Relaxed structures: F-43m ZnSe(110) on Fm-3m K2PtCl6(110)

3 cells of ZnSe(110) on 1 of K2PtCl6(110), with [1-1-2] along [1-10]; the film is strained by −1.2% and −1.2% in the plane and +0.9% along its normal. The learned potential PET-MAD placed the film on the substrate, for up to three pairs of terminations. DFT then relaxed up to 6 Å on each side of the interface, with the rest of the substrate held and the rest of the film rigid, and the same atoms of each slab alone.

The interface (36 Cl, 12 K, 6 Pt, 30 Se and 30 Zn atoms), relaxed in r2SCAN+rVV10:
114
Lattice="6.8319 0 0 0 9.6618 0 0 0 56" pbc="T T F"
Cl 1.736 4.824 7.494
Cl 5.087 4.83 7.483
Cl 3.419 2.498 9.117
Pt 3.416 4.833 9.098
Cl 3.412 7.169 9.107
K 6.831 2.625 9.264
K 0 7.041 9.266
Cl 1.632 0.001 10.818
Cl 1.792 4.832 10.786
Cl 5.046 4.836 10.779
Cl 5.198 9.658 10.822
Pt 0 0.001 12.49
Cl 6.831 2.329 12.515
K 3.414 2.425 12.518
K 3.415 7.236 12.517
Cl 0.002 7.335 12.517
Cl 1.645 0 14.143
Cl 5.187 0 14.143
Cl 1.771 4.831 14.268
Cl 5.061 4.831 14.268
K 0 2.415 15.913
Cl 3.416 2.504 15.913
Pt 3.416 4.831 15.913
K 0 7.246 15.913
Cl 3.416 7.158 15.913
Cl 1.771 4.831 17.559
Cl 5.061 4.831 17.559
Cl 1.645 0 17.684
Cl 5.187 0 17.684
Pt 0 0 19.329
Cl 0 2.327 19.329
K 3.416 2.415 19.329
K 3.416 7.246 19.329
Cl 0 7.335 19.329
Cl 1.645 0 20.975
Cl 5.187 0 20.975
Cl 1.771 4.831 21.1
Cl 5.061 4.831 21.1
Cl 3.465 7.211 22.649
K 6.765 7.197 22.685
K 6.796 2.401 22.762
Cl 3.358 2.564 22.832
Pt 3.412 4.885 22.751
Cl 1.347 9.497 24.24
Cl 5.047 4.901 24.416
Cl 1.768 5.01 24.397
Cl 4.975 0.239 24.794
K 3.364 7.413 25.848
Cl 0.323 2.437 25.982
Pt 0.054 0.125 26.157
Cl 6.612 7.472 26.297
K 3.608 2.528 26.361
Cl 1.996 -0.001 27.392
Cl 5.611 0.507 28.092
Se 4.949 4.566 30.008
Se 2.679 1.404 30.144
Se 0.504 7.679 30.071
Zn 0.523 0.369 30.421
Zn 5.233 6.825 30.703
Zn 2.903 3.661 30.781
Zn 5.975 3.803 32.104
Zn 3.714 0.634 32.181
Se 6.034 1.374 32.191
Zn 1.446 7.084 32.194
Se 1.423 4.646 32.327
Se 3.76 7.852 32.267
Zn 0.304 0.615 34.242
Se 2.616 1.381 34.244
Se 4.905 4.591 34.205
Se 0.341 7.844 34.247
Zn 2.606 3.805 34.293
Zn 4.881 7.028 34.277
Zn 3.728 0.602 36.263
Se 6.021 1.395 36.263
Zn 6.005 3.822 36.263
Se 1.466 4.616 36.263
Zn 1.45 7.043 36.263
Se 3.744 7.836 36.263
Zn 0.312 0.602 38.277
Se 2.605 1.395 38.277
Zn 2.589 3.822 38.277
Se 4.882 4.616 38.277
Zn 4.866 7.043 38.277
Se 0.328 7.836 38.277
Zn 3.728 0.602 40.292
Se 6.021 1.395 40.291
Zn 6.005 3.822 40.292
Se 1.466 4.616 40.291
Zn 1.45 7.043 40.292
Se 3.744 7.836 40.291
Zn 0.312 0.602 42.306
Se 2.605 1.395 42.305
Zn 2.589 3.822 42.306
Se 4.882 4.616 42.305
Zn 4.866 7.043 42.306
Se 0.328 7.836 42.305
Zn 3.74 0.596 44.29
Se 6.038 1.385 44.338
Zn 6.017 3.817 44.29
Se 1.484 4.606 44.338
Zn 1.462 7.037 44.29
Se 3.761 7.826 44.338
Se 2.604 1.397 46.301
Se 4.881 4.618 46.301
Se 0.327 7.839 46.301
Zn 0.301 0.612 46.415
Zn 2.578 3.833 46.415
Zn 4.855 7.053 46.415
Zn 4.068 0.36 47.867
Zn 6.345 3.58 47.867
Zn 1.791 6.801 47.867
Se 6.133 1.316 48.513
Se 1.579 4.536 48.513
Se 3.856 7.757 48.513

The strained slab of F-43m ZnSe(110) alone (30 Se and 30 Zn atoms), relaxed in r2SCAN+rVV10:
60
Lattice="6.8319 0 0 0 9.6618 0 0 0 32" pbc="T T F"
Se 2.705 1.314 6.771
Se 4.982 4.535 6.771
Se 0.428 7.756 6.771
Zn 0.64 0.358 7.417
Zn 2.917 3.579 7.417
Zn 5.194 6.8 7.417
Zn 3.705 0.611 8.869
Zn 5.982 3.831 8.869
Zn 1.427 7.052 8.869
Se 6.008 1.396 8.983
Se 1.453 4.617 8.983
Se 3.73 7.837 8.983
Se 2.611 1.383 10.947
Se 4.888 4.603 10.947
Se 0.334 7.824 10.947
Zn 0.312 0.594 10.993
Zn 2.59 3.815 10.993
Zn 4.867 7.035 10.993
Zn 3.716 0.6 12.979
Se 6.009 1.394 12.979
Zn 5.993 3.821 12.979
Se 1.454 4.614 12.979
Zn 1.438 7.041 12.979
Se 3.732 7.835 12.979
Zn 0.3 0.6 14.993
Se 2.593 1.394 14.993
Zn 2.577 3.821 14.993
Se 4.87 4.614 14.993
Zn 4.854 7.041 14.993
Se 0.316 7.835 14.993
Zn 3.716 0.6 17.008
Se 6.009 1.394 17.007
Zn 5.993 3.821 17.008
Se 1.454 4.614 17.007
Zn 1.438 7.041 17.008
Se 3.732 7.835 17.007
Zn 0.3 0.6 19.022
Se 2.593 1.394 19.021
Zn 2.577 3.821 19.022
Se 4.87 4.614 19.021
Zn 4.854 7.041 19.022
Se 0.316 7.835 19.021
Zn 3.728 0.595 21.006
Zn 6.005 3.815 21.006
Zn 1.45 7.036 21.006
Se 6.027 1.383 21.054
Se 1.472 4.604 21.054
Se 3.749 7.825 21.054
Se 2.592 1.396 23.017
Se 4.869 4.617 23.017
Se 0.315 7.837 23.017
Zn 0.289 0.611 23.131
Zn 2.566 3.831 23.131
Zn 4.843 7.052 23.131
Zn 4.056 0.358 24.583
Zn 6.333 3.579 24.583
Zn 1.779 6.799 24.583
Se 6.121 1.314 25.229
Se 1.567 4.535 25.229
Se 3.844 7.755 25.229
